Relaxed structures: Im-3m Na(100) on I4/mcm Mo2B(001)

9 cells of Na(100) on 5 of Mo2B(001), with [010] along [2-10]; the film is strained by −1.4% and −1.4% in the plane and +2.5% along its normal. The learned potential PET-MAD placed the film on the substrate, for up to three pairs of terminations. DFT then relaxed up to 6 Å on each side of the interface, with the rest of the substrate held and the rest of the film rigid, and the same atoms of each slab alone.

The interface (B50Mo100Na54), relaxed in r2SCAN+rVV10:
204
Lattice="5.5335 11.067 0 -11.067 5.5335 0 0 0 35.84" pbc="T T F"
Mo 0.818 1.728 6.628
Mo -6.357 3.8 6.634
Mo -0.823 3.8 6.634
Mo -9.339 4.716 6.63
Mo -3.805 4.716 6.63
Mo 1.728 4.716 6.63
Mo -7.262 6.358 6.631
Mo -1.728 6.358 6.631
Mo -4.715 7.261 6.628
Mo 0.818 7.261 6.628
Mo -6.357 9.334 6.634
Mo -0.823 9.334 6.634
Mo -3.805 10.249 6.63
Mo 1.728 10.249 6.63
Mo -7.262 11.892 6.631
Mo -1.728 11.892 6.631
Mo 3.805 11.892 6.631
Mo -4.715 12.795 6.628
Mo 0.818 12.795 6.628
Mo -6.357 14.867 6.634
B -2.773 2.766 7.312
B -8.306 8.299 7.312
B -2.773 8.299 7.312
B 2.761 8.299 7.312
B -2.773 13.833 7.312
B -0.001 -0.001 7.943
B -5.534 5.533 7.943
B -0.001 5.533 7.943
B -5.534 11.066 7.943
B -0.001 11.066 7.943
Mo -0.999 1.86 8.905
Mo -4.54 3.673 8.905
Mo 0.994 3.673 8.905
Mo -7.396 4.54 8.906
Mo -1.862 4.54 8.906
Mo -9.208 6.531 8.905
Mo -3.675 6.531 8.905
Mo 1.859 6.531 8.905
Mo -6.532 7.393 8.905
Mo -0.999 7.393 8.905
Mo -4.54 9.207 8.905
Mo 0.994 9.207 8.905
Mo -7.396 10.073 8.906
Mo -1.862 10.073 8.906
Mo 3.671 10.073 8.906
Mo -3.675 12.064 8.905
Mo 1.859 12.064 8.905
Mo -6.532 12.927 8.905
Mo -0.999 12.927 8.905
Mo -4.539 14.74 8.905
B -0.001 -0.001 9.967
B -5.534 5.533 9.967
B -0.001 5.533 9.967
B -5.534 11.066 9.967
B -0.001 11.066 9.967
B -2.766 2.767 10.191
B -8.299 8.3 10.191
B -2.766 8.3 10.191
B 2.768 8.3 10.191
B -2.766 13.834 10.191
Mo -1.827 0.94 11.286
Mo -6.473 3.706 11.286
Mo -0.94 3.706 11.286
Mo -3.706 4.594 11.286
Mo 1.827 4.594 11.286
Mo -7.361 6.473 11.286
Mo -1.827 6.473 11.286
Mo -10.127 7.361 11.286
Mo -4.594 7.361 11.286
Mo 0.94 7.361 11.286
Mo -6.473 9.24 11.286
Mo -0.94 9.24 11.286
Mo 4.594 9.24 11.286
Mo -3.706 10.127 11.286
Mo 1.827 10.127 11.286
Mo -7.361 12.007 11.286
Mo -1.827 12.006 11.286
Mo -4.594 12.894 11.286
Mo 0.94 12.894 11.286
Mo -3.706 15.661 11.286
B -2.77 2.768 12.401
B -8.298 8.3 12.404
B -2.767 8.3 12.402
B 2.766 8.3 12.397
B -2.765 13.834 12.4
B -5.53 5.536 12.496
B -0.001 5.539 12.514
B -5.537 11.068 12.504
B 0.008 11.062 12.503
B 5.524 11.064 12.505
Mo 0.951 3.711 13.649
Mo -7.347 4.576 13.649
Mo -9.247 6.484 13.64
Mo -3.714 12.021 13.647
Mo -0.947 12.887 13.645
Mo -4.58 14.773 13.642
Mo -0.964 1.819 13.653
Mo -4.578 3.717 13.658
Mo -1.829 4.581 13.658
Mo -3.718 6.499 13.665
Mo 1.822 6.498 13.669
Mo -6.486 7.356 13.653
Mo -0.958 7.363 13.662
Mo -4.579 9.243 13.654
Mo 0.964 9.244 13.673
Mo -7.353 10.108 13.658
Mo -1.813 10.11 13.656
Mo 3.705 10.1 13.667
Mo 1.83 12.022 13.661
Mo -6.495 12.89 13.664
B -5.537 5.538 14.815
B -0.005 5.542 14.796
B -8.292 8.302 14.835
B -5.534 11.062 14.803
B 0.022 11.064 14.81
B 5.517 11.056 14.788
B -2.76 13.828 14.827
B -2.767 2.772 14.859
B -2.768 8.303 14.859
B 2.759 8.302 14.889
Mo -1.813 0.957 16.019
Mo -6.498 3.729 16.013
Mo -0.946 3.722 15.989
Mo -3.732 4.589 16.004
Mo 1.796 4.577 15.975
Mo -7.378 6.463 15.969
Mo -1.825 6.475 15.992
Mo -10.108 7.333 15.954
Mo 0.943 7.342 16.041
Mo -4.589 7.354 16.029
Mo 4.59 9.243 16.021
Mo -6.492 9.254 16.022
Mo -0.949 9.27 16.01
Mo -3.694 10.146 15.968
Mo 1.833 10.129 16.04
Mo -7.347 12.008 15.991
Mo -1.801 12.012 15.963
Mo -4.573 12.874 15.994
Mo 0.93 12.91 15.975
Mo -3.718 15.64 15.951
B -11.04 5.538 16.724
B -2.771 2.778 16.8
B -5.551 5.545 16.788
B -8.316 8.3 16.775
B -2.774 8.315 16.774
B 2.779 8.28 16.831
B -5.529 11.068 16.775
B 0.008 11.079 16.807
B -2.759 13.812 16.761
B -0.01 5.526 16.852
Na 0.674 2.858 18.72
Na -2.185 4.757 18.713
Na 2.308 5.777 18.67
Na -6.797 7.199 18.806
Na -1.106 7.872 18.765
Na -4.539 9.529 18.772
Na 1.682 12.262 18.783
Na -5.812 12.857 18.912
Na -3.223 15.285 18.859
Na 4.545 10.696 18.991
Na -1.85 11.72 18.961
Na -5.378 4.088 19.105
Na 1.711 9.049 19.2
Na -3.699 7.33 21.046
Na -1.727 2.201 21.268
Na -0.067 5.697 21.291
Na -7.376 9.427 21.283
Na -9.442 6.188 21.356
Na 0.617 12.279 22.344
Na -2.748 13.999 22.328
Na -0.823 8.966 22.374
Na -4.34 10.727 22.356
Na 2.87 6.998 22.461
Na 4.382 10.09 22.521
Na -6.438 6.374 22.733
Na -3.045 4.716 22.894
Na 0.89 3.154 23.208
Na -1.902 2.104 24.986
Na -5.591 3.949 24.986
Na -9.28 5.793 24.986
Na -0.058 5.793 24.986
Na -3.747 7.638 24.986
Na -7.436 9.482 24.986
Na 1.787 9.482 24.986
Na -1.902 11.327 24.986
Na -5.591 13.171 24.986
Na 0.865 3.026 27.104
Na -2.824 4.871 27.104
Na -6.513 6.715 27.104
Na 2.71 6.715 27.104
Na -0.979 8.56 27.104
Na -4.668 10.404 27.104
Na 4.555 10.404 27.104
Na 0.866 12.249 27.104
Na -2.823 14.093 27.104
Na -1.895 2.106 29.311
Na -5.584 3.95 29.311
Na -9.273 5.795 29.311
Na -0.05 5.795 29.311
Na -3.739 7.639 29.311
Na -7.428 9.484 29.311
Na 1.794 9.484 29.311
Na -1.895 11.328 29.311
Na -5.584 13.173 29.311

The strained slab of Im-3m Na(100) alone (Na54), relaxed in r2SCAN+rVV10:
54
Lattice="5.5335 11.067 0 -11.067 5.5335 0 0 0 24" pbc="T T F"
Na 0.871 3.012 6.607
Na -2.818 4.857 6.607
Na -6.507 6.701 6.607
Na 2.716 6.701 6.607
Na -0.974 8.546 6.607
Na -4.662 10.39 6.607
Na 4.56 10.39 6.607
Na 0.871 12.235 6.607
Na -2.818 14.079 6.607
Na -1.902 2.09 8.817
Na -5.591 3.934 8.817
Na -9.28 5.779 8.817
Na -0.057 5.778 8.817
Na -3.746 7.623 8.817
Na -7.435 9.467 8.817
Na 1.787 9.467 8.817
Na -1.902 11.312 8.817
Na -5.591 13.156 8.817
Na 0.862 3.011 10.936
Na -2.827 4.855 10.936
Na -6.516 6.7 10.936
Na 2.707 6.7 10.936
Na -0.982 8.544 10.936
Na -4.671 10.389 10.936
Na 4.551 10.389 10.936
Na 0.862 12.233 10.936
Na -2.827 14.078 10.936
Na -1.905 2.09 13.067
Na -5.594 3.934 13.067
Na -9.283 5.779 13.067
Na -0.06 5.778 13.067
Na -3.749 7.623 13.067
Na -7.438 9.467 13.067
Na 1.784 9.467 13.067
Na -1.905 11.312 13.067
Na -5.594 13.156 13.067
Na 0.863 3.011 15.185
Na -2.826 4.856 15.185
Na -6.515 6.7 15.185
Na 2.707 6.7 15.185
Na -0.982 8.545 15.185
Na -4.671 10.389 15.185
Na 4.552 10.389 15.185
Na 0.863 12.234 15.185
Na -2.826 14.078 15.185
Na -1.897 2.091 17.393
Na -5.586 3.936 17.393
Na -9.275 5.78 17.393
Na -0.053 5.78 17.393
Na -3.742 7.625 17.393
Na -7.431 9.469 17.393
Na 1.792 9.469 17.393
Na -1.897 11.314 17.393
Na -5.586 13.158 17.393

The interface (B50Mo100Na54), relaxed in r2SCAN+rVV10:
204
Lattice="5.5335 11.067 0 -11.067 5.5335 0 0 0 38.4" pbc="T T F"
B -2.767 2.763 7.566
B -8.301 8.297 7.566
B -2.767 8.297 7.566
B 2.766 8.297 7.566
B -2.767 13.83 7.566
Mo -0.947 1.792 8.28
Mo -4.59 3.737 8.278
Mo 0.943 3.737 8.278
Mo -7.328 4.586 8.278
Mo -1.795 4.586 8.278
Mo -9.274 6.477 8.278
Mo -3.74 6.477 8.278
Mo 1.793 6.477 8.278
Mo -6.48 7.325 8.28
Mo -0.947 7.325 8.28
Mo -4.59 9.271 8.278
Mo 0.943 9.271 8.278
Mo -7.328 10.119 8.278
Mo -1.795 10.119 8.278
Mo 3.739 10.119 8.278
Mo -3.74 12.011 8.278
Mo 1.793 12.011 8.278
Mo -6.48 12.859 8.28
Mo -0.947 12.859 8.28
Mo -4.59 14.804 8.278
B -2.766 2.766 9.349
B -8.3 8.3 9.349
B -2.766 8.3 9.349
B 2.767 8.299 9.349
B -2.766 13.833 9.349
B -0.001 0 9.468
B -5.534 5.533 9.468
B -0.001 5.533 9.468
B -5.534 11.067 9.468
B -0.001 11.067 9.468
Mo -1.835 0.959 10.592
Mo -6.494 3.7 10.591
Mo -0.961 3.7 10.591
Mo -3.701 4.572 10.591
Mo 1.832 4.572 10.591
Mo -7.368 6.492 10.592
Mo -1.835 6.492 10.592
Mo -10.107 7.369 10.592
Mo -4.574 7.369 10.592
Mo 0.96 7.369 10.592
Mo -6.494 9.234 10.591
Mo -0.961 9.234 10.591
Mo 4.573 9.234 10.591
Mo -3.701 10.106 10.591
Mo 1.832 10.106 10.591
Mo -7.368 12.026 10.592
Mo -1.835 12.026 10.592
Mo -4.574 12.902 10.592
Mo 0.96 12.902 10.592
Mo -3.701 15.639 10.591
B 0.001 0 11.738
B -5.533 5.533 11.738
B 0.001 5.533 11.738
B -5.533 11.067 11.738
B 0.001 11.067 11.738
B -2.766 2.766 11.853
B -8.3 8.3 11.853
B -2.766 8.3 11.853
B 2.767 8.3 11.853
B -2.766 13.833 11.853
Mo -0.94 1.827 12.981
Mo -4.594 3.706 12.981
Mo 0.94 3.706 12.981
Mo -7.361 4.594 12.981
Mo -1.827 4.594 12.981
Mo -9.24 6.473 12.981
Mo -3.706 6.473 12.981
Mo 1.827 6.473 12.981
Mo -6.473 7.361 12.981
Mo -0.94 7.361 12.981
Mo -4.594 9.24 12.981
Mo 0.94 9.24 12.981
Mo -7.361 10.127 12.981
Mo -1.827 10.127 12.981
Mo 3.706 10.127 12.981
Mo -3.706 12.007 12.981
Mo 1.827 12.007 12.981
Mo -6.473 12.894 12.981
Mo -0.94 12.894 12.981
Mo -4.594 14.773 12.981
B -8.3 8.302 14.046
B -2.768 8.303 14.048
B -2.772 2.767 14.061
B 2.767 8.3 14.051
B -2.766 13.832 14.055
B -5.538 5.542 14.262
B 0.003 5.543 14.262
B -5.532 11.061 14.276
B -0.009 11.065 14.265
B -5.534 16.588 14.265
Mo -1.852 0.958 15.337
Mo -0.966 3.69 15.33
Mo -3.692 4.575 15.345
Mo -10.094 7.37 15.341
Mo -6.504 3.69 15.356
Mo 1.847 4.559 15.355
Mo -7.388 6.508 15.354
Mo -1.845 6.519 15.358
Mo -4.557 7.388 15.369
Mo 0.974 7.387 15.359
Mo -6.513 9.213 15.367
Mo -0.983 9.225 15.367
Mo 4.555 9.213 15.367
Mo -3.685 10.088 15.373
Mo 1.838 10.096 15.354
Mo -7.385 12.036 15.359
Mo -1.848 12.043 15.375
Mo -4.561 12.915 15.36
Mo 0.954 12.912 15.351
Mo -3.693 15.614 15.364
B -5.534 5.541 16.385
B 0.007 5.546 16.37
B 5.526 11.049 16.369
B -5.544 11.054 16.381
B -0.008 11.072 16.4
B -2.776 2.775 16.566
B -8.319 8.283 16.641
B 2.759 8.299 16.637
B -2.77 13.845 16.647
B -2.756 8.306 16.672
Mo -0.922 1.79 17.613
Mo -1.751 4.608 17.625
Mo 0.886 3.748 17.655
Mo -4.593 3.785 17.675
Mo -7.33 4.653 17.651
Mo -9.339 6.435 17.69
Mo -3.762 6.447 17.677
Mo 1.763 6.439 17.691
Mo -6.483 7.274 17.686
Mo -0.905 7.296 17.706
Mo -4.591 9.338 17.712
Mo 0.902 9.284 17.672
Mo -7.32 10.123 17.688
Mo -1.738 10.149 17.729
Mo 3.745 10.155 17.698
Mo -3.791 12.006 17.659
Mo 1.793 11.999 17.651
Mo -6.469 12.809 17.673
Mo -0.935 12.847 17.715
Mo -4.613 14.853 17.736
B -2.745 2.781 18.366
B 2.75 8.295 18.448
B -8.328 8.286 18.46
B -2.769 8.285 18.492
B -2.766 13.86 18.47
Na -0.266 0.888 20.398
Na -6.333 3.864 20.402
Na -1.813 5.726 20.403
Na -4.877 7.563 20.396
Na 0.676 10.938 20.358
Na 1.786 4.364 20.485
Na -2.731 12.065 20.467
Na -6.648 14.171 20.466
Na -5.93 10.841 20.606
Na -8.047 6.789 20.736
Na 1.25 7.635 20.703
Na -3.262 2.656 20.776
Na -2.033 8.988 20.978
Na -3.937 14.759 22.082
Na -0.6 3.49 22.871
Na -4.199 5.291 22.915
Na 3.175 10.908 22.92
Na -0.496 12.802 23.057
Na -5.257 8.391 24.003
Na -1.263 6.592 24.108
Na 0.275 9.69 24.15
Na -8.568 10.06 24.053
Na -3.549 11.59 24.052
Na -6.928 13.338 24.064
Na -10.381 6.295 24.315
Na -7.104 4.7 24.395
Na -3.252 2.598 24.712
Na -0.497 3.54 26.562
Na -4.186 5.385 26.562
Na -7.875 7.229 26.562
Na 1.348 7.229 26.562
Na -2.341 9.074 26.562
Na -6.03 10.918 26.562
Na 3.192 10.918 26.562
Na -0.497 12.762 26.562
Na -4.186 14.607 26.562
Na -3.262 2.618 28.68
Na -6.951 4.462 28.68
Na -10.64 6.306 28.68
Na -1.418 6.306 28.68
Na -5.107 8.151 28.68
Na -8.796 9.995 28.68
Na 0.426 9.995 28.68
Na -3.262 11.84 28.68
Na -6.951 13.684 28.68
Na -0.489 3.542 30.888
Na -4.178 5.386 30.888
Na -7.867 7.231 30.888
Na 1.355 7.231 30.888
Na -2.334 9.075 30.888
Na -6.023 10.92 30.888
Na 3.2 10.92 30.888
Na -0.489 12.764 30.888
Na -4.178 14.609 30.888

The interface (B50Mo100Na54), relaxed in r2SCAN+rVV10:
204
Lattice="5.5335 11.067 0 -11.067 5.5335 0 0 0 38.4" pbc="T T F"
B 0 -0.001 7.698
B -2.766 2.764 7.697
B -5.534 5.533 7.698
B 0 5.533 7.698
B -8.299 8.298 7.697
B -2.766 8.298 7.697
B 2.768 8.298 7.697
B -5.534 11.066 7.698
B 0 11.066 7.698
B -2.766 13.831 7.697
Mo -0.945 1.823 8.378
Mo -4.59 3.709 8.377
Mo 0.943 3.709 8.377
Mo -7.356 4.589 8.375
Mo -1.822 4.589 8.375
Mo -9.243 6.477 8.377
Mo -3.71 6.477 8.377
Mo 1.824 6.477 8.377
Mo -6.479 7.356 8.378
Mo -0.945 7.356 8.378
Mo -4.59 9.243 8.377
Mo 0.943 9.243 8.377
Mo -7.356 10.122 8.375
Mo -1.822 10.122 8.375
Mo 3.711 10.122 8.375
Mo -3.71 12.01 8.377
Mo 1.824 12.01 8.377
Mo -6.479 12.89 8.378
Mo -0.945 12.89 8.378
Mo -4.59 14.776 8.377
B 0 -0.001 9.543
B -2.765 2.766 9.544
B -5.533 5.533 9.543
B 0 5.533 9.543
B -8.298 8.3 9.544
B -2.765 8.3 9.544
B 2.769 8.3 9.544
B -5.533 11.066 9.543
B 0 11.066 9.543
B -2.765 13.833 9.544
Mo -1.82 0.945 10.716
Mo -6.48 3.715 10.716
Mo -0.947 3.715 10.716
Mo -3.715 4.586 10.717
Mo 1.819 4.586 10.717
Mo -7.353 6.479 10.716
Mo -1.82 6.479 10.716
Mo -10.121 7.354 10.717
Mo -4.587 7.354 10.717
Mo 0.946 7.354 10.717
Mo -6.48 9.248 10.716
Mo -0.947 9.248 10.716
Mo 4.587 9.248 10.716
Mo -3.715 10.119 10.717
Mo 1.819 10.119 10.717
Mo -7.353 12.012 10.716
Mo -1.82 12.012 10.716
Mo -4.587 12.888 10.717
Mo 0.946 12.888 10.717
Mo -3.715 15.653 10.717
B 0.001 0 11.914
B -2.766 2.766 11.91
B -5.532 5.534 11.914
B 0.001 5.534 11.914
B -8.3 8.299 11.91
B -2.766 8.299 11.91
B 2.767 8.299 11.91
B -5.532 11.067 11.914
B 0.001 11.067 11.914
B -2.766 13.833 11.91
Mo -0.961 1.851 13.084
Mo -4.57 3.681 13.09
Mo 0.958 3.686 13.085
Mo -7.38 4.571 13.087
Mo -1.852 4.571 13.092
Mo -9.214 6.488 13.079
Mo -3.681 6.495 13.089
Mo 1.844 6.497 13.089
Mo -6.494 7.382 13.08
Mo -0.962 7.383 13.091
Mo -4.573 9.215 13.08
Mo 0.962 9.218 13.091
Mo -7.389 10.113 13.077
Mo -1.845 10.104 13.088
Mo 3.682 10.104 13.087
Mo -3.681 12.024 13.081
Mo 1.85 12.029 13.089
Mo -6.493 12.919 13.081
Mo -0.958 12.913 13.086
Mo -4.571 14.748 13.083
B -5.53 5.533 14.118
B -0.005 5.537 14.126
B -5.535 11.068 14.114
B 0.004 11.066 14.133
B -5.531 16.597 14.115
B -2.764 2.772 14.422
B -8.309 8.298 14.4
B -2.764 8.292 14.414
B 2.758 8.305 14.414
B -2.753 13.829 14.409
Mo -6.436 9.278 15.432
Mo -3.743 10.167 15.442
Mo -7.317 11.974 15.444
Mo -4.627 12.85 15.45
Mo -1.778 0.897 15.459
Mo -6.422 3.762 15.47
Mo -0.9 3.759 15.476
Mo -3.759 4.637 15.478
Mo 1.773 4.635 15.464
Mo -7.305 6.438 15.458
Mo -1.771 6.434 15.485
Mo -10.175 7.306 15.451
Mo -4.634 7.31 15.466
Mo 0.902 7.304 15.482
Mo -0.903 9.285 15.473
Mo 4.636 9.284 15.455
Mo 1.775 10.168 15.478
Mo -1.77 11.962 15.473
Mo 0.909 12.849 15.472
Mo -3.75 15.691 15.453
B -2.759 2.772 16.439
B -8.309 8.299 16.379
B -2.78 8.306 16.429
B 2.778 8.297 16.419
B -2.756 13.821 16.397
B -5.527 11.087 16.842
B -0.003 11.078 16.928
B -5.524 16.545 16.919
B 0.014 5.517 16.958
B -5.538 5.579 16.958
Mo -0.997 1.865 17.717
Mo -7.463 4.514 17.729
Mo -9.126 6.504 17.709
Mo -4.586 9.183 17.699
Mo -7.492 10.101 17.683
Mo -4.487 14.585 17.749
Mo 1.054 3.545 17.767
Mo -4.491 3.659 17.773
Mo -1.914 4.502 17.783
Mo -3.605 6.592 17.777
Mo 1.933 6.608 17.779
Mo -1.053 7.43 17.788
Mo -6.614 7.548 17.765
Mo 1.04 9.165 17.773
Mo -1.907 10.002 17.758
Mo 3.613 10.008 17.755
Mo -3.568 12.05 17.752
Mo 1.9 12.128 17.756
Mo -6.516 12.972 17.752
Mo -1.025 13.025 17.772
Na -5.779 5.898 20.195
Na -5.453 16.176 20.18
Na 0.747 5.287 20.416
Na -8.821 7.582 20.515
Na -3.533 8.839 20.483
Na -6.829 9.983 20.537
Na -1.239 11.4 20.549
Na -2.513 14.527 20.546
Na -1.335 2.731 20.579
Na 2.219 10.888 20.557
Na 3.196 7.878 20.659
Na -0.186 8.419 20.698
Na -4.69 12.272 20.695
Na -2.555 5.817 20.842
Na -4.618 2.833 20.857
Na -5.864 8.046 23.088
Na -1.027 0.674 23.211
Na -8.42 5.449 23.231
Na -9.436 8.61 23.668
Na -2.814 9.434 23.846
Na -5.411 14.208 23.799
Na -5.004 4.986 23.896
Na 0.379 7.187 23.947
Na 1.304 10.923 23.861
Na -1.736 12.998 23.94
Na -1.717 3.995 24.042
Na -7.142 11.249 23.97
Na -0.706 0.958 26.41
Na -4.395 2.803 26.41
Na -8.084 4.647 26.41
Na 1.139 4.647 26.41
Na -2.55 6.492 26.41
Na -6.239 8.336 26.41
Na 2.983 8.336 26.41
Na -0.706 10.181 26.41
Na -4.395 12.025 26.41
Na -1.627 3.725 28.528
Na -5.316 5.569 28.528
Na -9.005 7.414 28.528
Na 0.218 7.414 28.528
Na -3.471 9.258 28.528
Na -7.16 11.103 28.528
Na 2.062 11.103 28.528
Na -1.627 12.947 28.528
Na -5.316 14.792 28.528
Na -0.698 0.96 30.736
Na -4.387 2.804 30.736
Na -8.076 4.649 30.736
Na 1.147 4.649 30.736
Na -2.542 6.494 30.736
Na -6.231 8.338 30.736
Na 2.991 8.338 30.736
Na -0.698 10.182 30.736
Na -4.387 12.027 30.736
